Relaxed structures from a DFT study of Al at the Σ13 (510)[001] symmetric tilt grain boundary in bcc Mo

They can include metastable forms and reference structures, such as a clean host or a free molecule. Learned potentials proposed many of the starting structures, and made any amorphous part.

A slab (1 Al and 125 Mo atoms), relaxed in r2SCAN with the first 18 atoms held:
126
Lattice="4.7262 8.0329 0 -4.7262 8.0329 0 0 0 38.15" pbc="T T F"
Mo -0.001 0.581 16.855
Mo -1.576 8.614 16.855
Mo 1.574 8.614 16.855
Mo -0.001 3.778 17.191
Mo -1.576 11.811 17.191
Mo 1.574 11.811 17.191
Mo -3.152 6.834 18.464
Mo -0.001 6.834 18.464
Mo 3.15 6.834 18.464
Mo -3.152 9.975 18.459
Mo -0.001 9.975 18.459
Mo 3.15 9.975 18.459
Mo -0.001 3.777 19.731
Mo -1.576 11.81 19.731
Mo 1.574 11.81 19.731
Mo -0.001 0.579 20.065
Mo -1.576 8.612 20.065
Mo 1.574 8.612 20.065
Al 1.574 4.298 6.385
Mo -1.531 4.217 6.501
Mo -0.048 12.25 6.501
Mo 1.574 7.328 7.105
Mo -1.61 7.438 7.12
Mo 0.032 15.47 7.12
Mo 1.574 10.565 7.513
Mo -0.039 2.487 7.579
Mo -1.539 10.52 7.579
Mo -3.152 5.565 8.087
Mo -0.02 5.592 8.143
Mo 3.167 5.592 8.143
Mo -3.152 8.618 8.737
Mo 0.01 8.631 8.739
Mo 3.137 8.631 8.739
Mo 1.574 3.688 9.345
Mo -1.58 3.685 9.403
Mo 0.002 11.718 9.403
Mo -1.579 6.788 10.052
Mo 1.574 6.779 10.066
Mo 0.001 14.821 10.052
Mo -0.006 1.842 10.631
Mo -1.572 9.875 10.631
Mo 1.574 9.868 10.613
Mo 0.002 4.942 11.225
Mo -1.58 12.975 11.225
Mo 1.574 12.976 11.222
Mo -3.152 8.03 11.879
Mo -0.001 8.024 11.867
Mo 3.149 8.024 11.867
Mo 1.574 3.09 12.445
Mo -1.576 3.083 12.461
Mo -0.002 11.116 12.461
Mo -1.575 6.175 13.135
Mo 1.574 6.175 13.145
Mo -0.003 14.208 13.135
Mo -0.001 1.222 13.724
Mo -1.577 9.254 13.724
Mo 1.574 9.258 13.72
Mo -0.001 4.345 14.279
Mo -1.577 12.378 14.279
Mo 1.574 12.38 14.281
Mo -3.152 7.411 15.017
Mo -0.002 7.409 15.005
Mo 3.15 7.409 15.005
Mo -3.152 10.498 15.475
Mo -0.001 10.494 15.479
Mo 3.149 10.494 15.479
Mo -1.576 5.631 16.264
Mo 1.574 5.631 16.273
Mo -0.002 13.664 16.264
Mo -1.576 5.631 20.656
Mo 1.574 5.63 20.658
Mo -0.001 13.664 20.656
Mo -3.152 10.498 21.437
Mo -0.001 10.499 21.438
Mo 3.15 10.499 21.438
Mo -3.152 7.411 21.91
Mo -0.001 7.411 21.91
Mo 3.15 7.411 21.91
Mo -0.001 4.349 22.64
Mo -1.577 12.382 22.64
Mo 1.574 12.382 22.64
Mo -0.001 1.227 23.199
Mo -1.576 9.26 23.199
Mo 1.574 9.26 23.199
Mo -1.577 6.184 23.797
Mo 1.574 6.184 23.797
Mo -0.001 14.217 23.797
Mo -1.577 3.098 24.465
Mo 1.574 3.098 24.465
Mo -0.001 11.131 24.465
Mo -3.152 8.03 25.034
Mo -0.001 8.03 25.034
Mo 3.15 8.03 25.034
Mo -0.001 4.948 25.68
Mo -1.577 12.981 25.68
Mo 1.574 12.981 25.68
Mo -0.001 1.856 26.3
Mo -1.577 9.889 26.301
Mo 1.574 9.889 26.301
Mo -1.577 6.798 26.916
Mo 1.574 6.798 26.916
Mo -0.001 14.832 26.916
Mo -1.577 3.702 27.546
Mo 1.574 3.702 27.545
Mo -0.001 11.735 27.545
Mo -3.152 8.651 28.105
Mo -0.001 8.651 28.105
Mo 3.15 8.651 28.105
Mo -3.152 5.546 28.746
Mo -0.001 5.546 28.746
Mo 3.149 5.546 28.746
Mo -0.001 2.456 29.432
Mo -1.577 10.489 29.432
Mo 1.574 10.489 29.432
Mo -1.577 7.434 30.032
Mo 1.574 7.434 30.032
Mo -0.001 15.467 30.033
Mo -1.577 4.39 30.626
Mo 1.574 4.39 30.626
Mo -0.001 12.423 30.626
Mo -3.151 9.247 31.054
Mo -0.002 9.246 31.054
Mo 3.149 9.249 31.053
Mo -3.152 6.084 31.65
Mo -0.001 6.085 31.65
Mo 3.149 6.083 31.651

A slab (1 Al and 126 Mo atoms), relaxed in r2SCAN with the first 18 atoms held:
127
Lattice="4.7262 8.0329 0 -4.7262 8.0329 0 0 0 38.15" pbc="T T F"
Mo -0.001 0.581 16.855
Mo -1.576 8.614 16.855
Mo 1.574 8.614 16.855
Mo -0.001 3.778 17.191
Mo -1.576 11.811 17.191
Mo 1.574 11.811 17.191
Mo -3.152 6.834 18.464
Mo -0.001 6.834 18.464
Mo 3.15 6.834 18.464
Mo -3.152 9.975 18.459
Mo -0.001 9.975 18.459
Mo 3.15 9.975 18.459
Mo -0.001 3.777 19.731
Mo -1.576 11.81 19.731
Mo 1.574 11.81 19.731
Mo -0.001 0.579 20.065
Mo -1.576 8.612 20.065
Mo 1.574 8.612 20.065
Mo -1.576 4.218 6.505
Mo 1.574 4.218 6.505
Mo -0.001 12.25 6.505
Mo -1.576 7.396 7.108
Mo 1.574 7.393 7.107
Mo -0.002 15.428 7.108
Mo -0.001 2.526 7.527
Mo -1.576 10.559 7.527
Mo 1.574 10.559 7.527
Mo -3.152 5.577 8.118
Mo -0.001 5.577 8.118
Mo 3.15 5.577 8.118
Mo -3.152 8.632 8.733
Mo -0.001 8.632 8.733
Mo 3.15 8.632 8.733
Mo -1.577 3.689 9.406
Mo 1.574 3.689 9.406
Mo -0.001 11.722 9.406
Mo -1.576 6.793 10.054
Mo 1.574 6.793 10.054
Mo -0.001 14.826 10.054
Mo -0.001 1.839 10.616
Mo -1.576 9.872 10.616
Mo 1.574 9.872 10.616
Mo -0.001 4.946 11.225
Mo -1.577 12.979 11.225
Mo 1.574 12.979 11.225
Mo -3.152 8.028 11.87
Mo -0.001 8.027 11.87
Mo 3.15 8.027 11.87
Mo -1.576 3.087 12.463
Mo 1.574 3.087 12.463
Mo -0.001 11.12 12.463
Mo -1.576 6.179 13.14
Mo 1.574 6.179 13.14
Mo -0.001 14.212 13.14
Mo -0.001 1.227 13.718
Mo -1.577 9.26 13.718
Mo 1.574 9.26 13.719
Mo -0.001 4.349 14.279
Mo -1.576 12.382 14.279
Mo 1.574 12.382 14.279
Mo -3.152 7.411 15.007
Mo -0.001 7.411 15.007
Mo 3.15 7.411 15.007
Mo -3.152 10.495 15.478
Mo -0.001 10.495 15.478
Mo 3.15 10.495 15.478
Mo -1.576 5.632 16.269
Mo 1.574 5.632 16.269
Mo -0.001 13.665 16.269
Mo -1.576 5.63 20.656
Mo 1.574 5.63 20.656
Mo -0.001 13.663 20.659
Mo -3.152 10.499 21.436
Mo -0.001 10.498 21.437
Mo 3.15 10.499 21.436
Mo -3.152 7.411 21.91
Mo -0.001 7.411 21.911
Mo 3.15 7.411 21.91
Mo -0.001 4.349 22.641
Mo -1.577 12.382 22.64
Mo 1.575 12.382 22.64
Mo -0.001 1.228 23.199
Mo -1.577 9.26 23.198
Mo 1.575 9.26 23.198
Mo -1.576 6.184 23.794
Mo 1.574 6.184 23.794
Mo -0.001 14.218 23.796
Mo -1.574 3.096 24.463
Mo 1.572 3.096 24.463
Mo -0.001 11.129 24.464
Mo -3.151 8.031 25.037
Mo -0.001 8.029 25.037
Mo 3.149 8.031 25.037
Mo -0.001 4.948 25.682
Mo -1.577 12.981 25.679
Mo 1.575 12.981 25.679
Mo -0.001 1.858 26.305
Mo -1.576 9.889 26.302
Mo 1.574 9.889 26.302
Mo -1.576 6.801 26.913
Mo 1.573 6.801 26.913
Mo -0.001 14.838 26.913
Mo -1.584 3.707 27.547
Mo 1.582 3.707 27.547
Mo -0.001 11.74 27.538
Mo -3.141 8.65 28.118
Mo -0.001 8.65 28.11
Mo 3.139 8.65 28.118
Mo -0.001 5.547 28.744
Mo -3.157 5.552 28.737
Mo 3.155 5.552 28.737
Mo -0.001 2.448 29.428
Mo -1.56 10.487 29.428
Mo 1.558 10.487 29.428
Mo -1.565 7.423 30.038
Mo 1.563 7.423 30.038
Mo -0.001 15.475 30.03
Mo -1.616 4.367 30.616
Mo 1.614 4.367 30.616
Mo -0.001 12.446 30.599
Mo -0.001 9.207 31.066
Mo -3.169 9.294 31.114
Mo 3.167 9.294 31.114
Mo -3.153 6.187 31.647
Mo 3.151 6.186 31.647
Mo -0.001 5.965 31.683
Al -0.001 3.1 32.297
